Relaxed structures: Pmn21 WTe2(001) on Pnnm FeP2(010)

4 cells of WTe2(001) on 7 of FeP2(010), with [110] along [10-2]; the film is strained by +4.6% and +1.6% in the plane and −3.4% along its normal. The learned potential PET-MAD placed the film on the substrate, for up to three pairs of terminations. DFT then relaxed up to 6 Å on each side of the interface, with the rest of the substrate held and the rest of the film rigid, and the same atoms of each slab alone.

The interface (56 Fe, 112 P, 32 Te and 16 W atoms), relaxed in r2SCAN+rVV10:
216
Lattice="-5.4215 4.9182 0 -8.1323 -9.8365 0 0 0 48" pbc="T T F"
P -10.842 -5.731 6.929
P -8.131 -5.731 6.929
P -5.42 -5.731 6.929
P -8.131 -0.813 6.929
P -5.42 -0.813 6.929
P -2.709 -0.813 6.929
P -5.42 4.105 6.929
Fe -9.489 -7.296 7.764
Fe -6.778 -7.296 7.764
Fe -9.489 -2.378 7.764
Fe -6.778 -2.378 7.764
Fe -4.067 -2.378 7.764
Fe -6.778 2.54 7.764
Fe -4.067 2.54 7.764
P -8.132 -8.938 8.376
P -10.842 -4.019 8.376
P -8.132 -4.019 8.376
P -5.421 -4.019 8.376
P -8.132 0.899 8.376
P -5.421 0.899 8.376
P -2.71 0.899 8.376
P -9.488 -6.527 9.747
P -6.777 -6.527 9.747
P -9.488 -1.609 9.747
P -6.777 -1.609 9.747
P -4.066 -1.609 9.747
P -1.356 -1.609 9.747
P -4.066 3.309 9.747
Fe -8.132 -9.831 10.462
Fe -10.842 -4.913 10.462
Fe -8.132 -4.913 10.462
Fe -5.421 -4.913 10.462
Fe -8.132 0.005 10.462
Fe -5.421 0.005 10.462
Fe -2.71 0.005 10.462
P -9.487 -8.23 11.191
P -12.197 -3.312 11.191
P -9.487 -3.312 11.191
P -6.776 -3.312 11.191
P -4.065 -3.312 11.191
P -6.776 1.606 11.191
P -4.065 1.606 11.191
P -10.843 -5.758 12.518
P -8.132 -5.758 12.518
P -5.421 -5.758 12.518
P -8.132 -0.84 12.518
P -5.421 -0.84 12.518
P -2.711 -0.84 12.518
P -5.421 4.078 12.518
Fe -9.488 -7.377 13.252
Fe -6.777 -7.377 13.252
Fe -9.488 -2.459 13.252
Fe -6.777 -2.459 13.252
Fe -4.066 -2.459 13.252
Fe -6.777 2.459 13.252
Fe -4.066 2.459 13.252
P -8.132 -8.996 13.987
P -10.843 -4.078 13.987
P -8.132 -4.078 13.987
P -5.421 -4.078 13.987
P -8.132 0.84 13.987
P -5.421 0.84 13.987
P -2.711 0.84 13.987
P -9.488 -6.537 15.328
P -6.777 -6.537 15.328
P -9.488 -1.619 15.328
P -6.777 -1.619 15.328
P -4.066 -1.619 15.328
P -1.355 -1.619 15.328
P -4.066 3.299 15.328
Fe -10.843 -4.918 16.063
Fe -8.132 -4.918 16.063
Fe -5.421 -4.918 16.063
Fe -8.132 0 16.063
Fe -5.421 0 16.063
Fe -2.711 0 16.063
Fe 0 0 16.063
P -9.488 -8.217 16.797
P -12.198 -3.299 16.797
P -9.488 -3.299 16.797
P -6.777 -3.299 16.797
P -4.066 -3.299 16.797
P -6.777 1.619 16.797
P -4.066 1.619 16.797
P -10.843 -5.758 18.139
P -8.132 -5.758 18.139
P -5.421 -5.758 18.139
P -8.132 -0.84 18.139
P -5.421 -0.84 18.139
P -2.711 -0.84 18.139
P -5.421 4.078 18.139
Fe -9.488 -7.377 18.873
Fe -6.777 -7.377 18.873
Fe -9.488 -2.459 18.873
Fe -6.777 -2.459 18.873
Fe -4.066 -2.459 18.873
Fe -6.777 2.459 18.873
Fe -4.066 2.459 18.873
P -8.132 -8.996 19.608
P -10.843 -4.078 19.608
P -8.132 -4.078 19.608
P -5.421 -4.078 19.608
P -8.132 0.84 19.608
P -5.421 0.84 19.608
P -2.711 0.84 19.608
P -9.488 -6.537 20.95
P -6.777 -6.537 20.95
P -9.488 -1.619 20.95
P -6.777 -1.619 20.95
P -4.066 -1.619 20.95
P -1.355 -1.619 20.95
P -4.066 3.299 20.95
Fe -10.843 -4.918 21.684
Fe -8.132 -4.918 21.684
Fe -5.421 -4.918 21.684
Fe -8.132 0 21.684
Fe -5.421 0 21.684
Fe -2.711 0 21.684
Fe 0 0 21.684
P -9.488 -8.217 22.419
P -12.198 -3.299 22.419
P -9.488 -3.299 22.419
P -6.777 -3.299 22.419
P -4.066 -3.299 22.419
P -6.777 1.619 22.419
P -4.066 1.619 22.419
P -10.842 -5.772 23.762
P -8.133 -5.772 23.762
P -5.423 -5.775 23.759
P -8.132 -0.854 23.759
P -5.419 -0.859 23.752
P -2.708 -0.858 23.756
P -5.418 4.063 23.761
Fe -9.487 -7.384 24.497
Fe -6.779 -7.385 24.501
Fe -9.487 -2.465 24.499
Fe -6.777 -2.466 24.489
Fe -4.063 -2.472 24.489
Fe -6.771 2.449 24.491
Fe -4.062 2.449 24.498
P -8.131 -8.996 25.225
P -10.842 -4.075 25.224
P -8.133 -4.076 25.225
P -5.424 -4.079 25.215
P -8.128 0.842 25.222
P -5.412 0.834 25.211
P -2.703 0.836 25.218
P -9.489 -6.545 26.605
P -6.786 -6.54 26.614
P -9.486 -1.618 26.603
P -6.778 -1.624 26.582
P -4.054 -1.646 26.588
P -6.759 3.283 26.596
P -4.055 3.286 26.614
Fe -8.124 -9.791 27.202
Fe -10.842 -4.864 27.202
Fe -8.14 -4.861 27.21
Fe -5.431 -4.867 27.195
Fe -5.398 0.024 27.176
Fe -2.695 0.027 27.188
Fe -8.123 0.065 27.204
P -9.484 -8.228 28.11
P -12.199 -3.325 28.111
P -9.496 -3.286 28.12
P -6.799 -3.274 28.087
P -4.086 -3.306 28.087
P -6.704 1.588 28.065
P -4.033 1.558 28.094
Te -9.151 -5.444 31.043
Te -5.752 -4.242 31.102
Te -2.439 -2.9 31.126
Te -4.47 3.237 31.067
Te -11.872 -2.995 31.719
Te -8.5 -1.766 31.677
Te -5.143 -0.553 31.658
Te -1.743 0.675 31.706
W -11.062 -5.448 32.992
W -7.688 -4.237 32.994
W -4.329 -2.992 33.045
W -6.344 3.173 33.038
W -8.69 -7.037 33.191
W -5.284 -5.803 33.242
W -7.351 0.355 33.216
W -3.982 1.573 33.179
Te -7.874 -9.472 34.489
Te -9.908 -3.35 34.489
Te -6.554 -2.099 34.505
Te -3.164 -0.855 34.507
Te -10.608 -7.074 35.111
Te -7.222 -5.836 35.142
Te -5.856 1.534 35.144
Te -3.818 -4.608 35.172
Te -11.478 -4.317 37.946
Te -8.09 -3.087 37.946
Te -4.702 -1.858 37.946
Te -1.313 -0.628 37.946
Te -8.775 -6.729 38.571
Te -5.387 -5.499 38.571
Te -7.42 0.648 38.571
Te -4.031 1.878 38.571
W -9.575 -4.276 39.877
W -6.187 -3.046 39.877
W -2.799 -1.817 39.877
W -4.832 4.331 39.877
W -6.539 -7.614 40.064
W -8.572 -1.466 40.064
W -5.184 -0.236 40.064
W -1.796 0.993 40.064
Te -10.732 -6.394 41.398
Te -7.344 -5.165 41.398
Te -3.955 -3.935 41.398
Te -5.988 2.213 41.398
Te -8.02 -8.814 41.997
Te -10.053 -2.666 41.997
Te -6.665 -1.437 41.997
Te -3.276 -0.207 41.997

The strained slab of Pmn21 WTe2(001) alone (32 Te and 16 W atoms), relaxed in r2SCAN+rVV10:
48
Lattice="-5.4215 4.9182 0 -8.1323 -9.8365 0 0 0 24" pbc="T T F"
Te -8.964 -5.472 6.543
Te -5.574 -4.239 6.542
Te -7.608 1.906 6.545
Te -4.217 3.138 6.541
Te -11.681 -3.068 7.145
Te -8.298 -1.836 7.139
Te -4.905 -0.609 7.146
Te -1.52 0.623 7.139
W -10.864 -5.504 8.477
W -7.475 -4.273 8.476
W -4.089 -3.045 8.478
W -6.117 3.106 8.476
W -8.498 -7.094 8.675
W -5.109 -5.863 8.674
W -7.144 0.282 8.676
W -3.752 1.515 8.674
Te -13.102 -4.618 9.975
Te -9.718 -3.384 9.973
Te -6.326 -2.16 9.976
Te -2.94 -0.925 9.973
Te -10.401 -7.13 10.61
Te -7.014 -5.896 10.609
Te -9.047 0.247 10.61
Te -5.658 1.481 10.608
Te -11.292 -4.326 13.442
Te -7.904 -3.096 13.442
Te -4.515 -1.867 13.442
Te -1.127 -0.637 13.442
Te -8.589 -6.738 14.068
Te -5.201 -5.508 14.068
Te -7.234 0.639 14.068
Te -3.845 1.869 14.068
W -12.778 -5.515 15.374
W -9.389 -4.285 15.374
W -6.001 -3.055 15.374
W -2.612 -1.826 15.374
W -6.353 -7.623 15.56
W -8.386 -1.475 15.56
W -4.998 -0.245 15.56
W -1.609 0.984 15.56
Te -10.546 -6.403 16.895
Te -7.157 -5.174 16.895
Te -3.769 -3.944 16.895
Te -5.802 2.204 16.895
Te -7.834 -8.823 17.493
Te -9.867 -2.675 17.493
Te -6.479 -1.446 17.493
Te -3.09 -0.216 17.493
